Relaxed surfaces of Hf2Ta2C3 (C2/m)

Miller indices refer to the conventional cell with roughly a = 10.8 Å, b = 3.2 Å, c = 5.5 Å, beta = 103.4°. A slab's termination, or an adsorbate's site, needn't be the most stable one. Unless it was free, the lattice is the bulk crystal's, which may come from another functional.

A (101) slab (12 C, 8 Hf and 8 Ta atoms), relaxed in r2SCAN:
28
Lattice="3.2255 0 0 0 13.2465 0 0 0 21.6799" pbc="T T F"
C 1.613 1.762 7.481
C 1.613 8.238 7.464
C 1.613 11.636 7.516
Hf 0 10.061 7.566
Ta 0 3.112 7.651
Ta 0 6.897 7.683
Hf 0 0.012 7.846
C 0 3.353 9.707
Hf 1.613 5.037 9.745
C 0 6.688 9.718
Ta 1.613 11.496 9.744
Ta 1.613 1.836 9.789
C 0 10.019 9.758
Hf 1.613 8.359 9.894
Hf 0 0.043 11.786
Hf 0 3.366 11.935
Ta 0 6.567 11.891
Ta 0 10.153 11.936
C 1.613 11.63 11.922
C 1.613 1.714 11.962
C 1.613 5.05 11.973
Hf 1.613 8.39 13.834
Ta 1.613 1.506 13.997
Ta 1.613 5.291 14.029
Hf 1.613 11.588 14.114
C 0 0.165 14.216
C 0 6.64 14.199
C 0 10.013 14.164

A (101) slab with F added as an adsorbate (24 C, 1 F, 16 Hf and 16 Ta atoms), relaxed in r2SCAN with the first 28 atoms held:
57
Lattice="6.451 0 0 0 13.2465 0 0 0 21.6799" pbc="T T F"
C 1.613 1.762 6.231
C 4.838 1.762 6.231
C 1.613 8.238 6.214
C 4.838 8.238 6.214
Hf 0 10.061 6.316
Hf 3.225 10.061 6.316
C 1.613 11.636 6.266
C 4.838 11.636 6.266
Ta 0 3.112 6.401
Ta 3.225 3.112 6.401
Ta 0 6.897 6.433
Ta 3.225 6.897 6.433
Hf 0 0.012 6.596
Hf 3.225 0.012 6.596
Ta 1.613 1.836 8.539
Ta 4.838 1.836 8.539
C 0 3.353 8.457
C 3.225 3.353 8.457
Hf 1.613 5.037 8.495
Hf 4.838 5.037 8.495
C 0 6.688 8.468
C 3.225 6.688 8.468
C 0 10.019 8.508
C 3.225 10.019 8.508
Ta 1.613 11.496 8.494
Ta 4.838 11.496 8.494
Hf 1.613 8.359 8.644
Hf 4.838 8.359 8.644
Hf 0.005 0.05 10.545
Hf 3.221 0.05 10.545
Ta 0.009 6.558 10.648
Ta 3.217 6.558 10.648
C 1.613 1.725 10.729
C 4.838 1.705 10.699
Hf 3.236 3.371 10.678
Hf 6.44 3.371 10.678
C 1.613 5.047 10.735
C 4.838 5.055 10.7
Ta 0 10.152 10.688
Ta 3.226 10.152 10.688
C 1.613 11.636 10.677
C 4.838 11.634 10.673
Hf 1.613 8.363 12.573
Hf 4.838 8.389 12.587
Ta 4.838 1.52 12.714
Ta 4.838 5.261 12.744
Ta 1.613 1.587 12.794
Ta 1.613 5.186 12.826
C 0.025 6.582 12.941
C 3.201 6.582 12.941
C 3.228 10.006 12.912
C 6.448 10.006 12.912
Hf 1.613 11.612 12.866
Hf 4.838 11.593 12.862
C 0.018 0.191 12.964
C 3.208 0.191 12.964
F 1.613 3.358 14.011
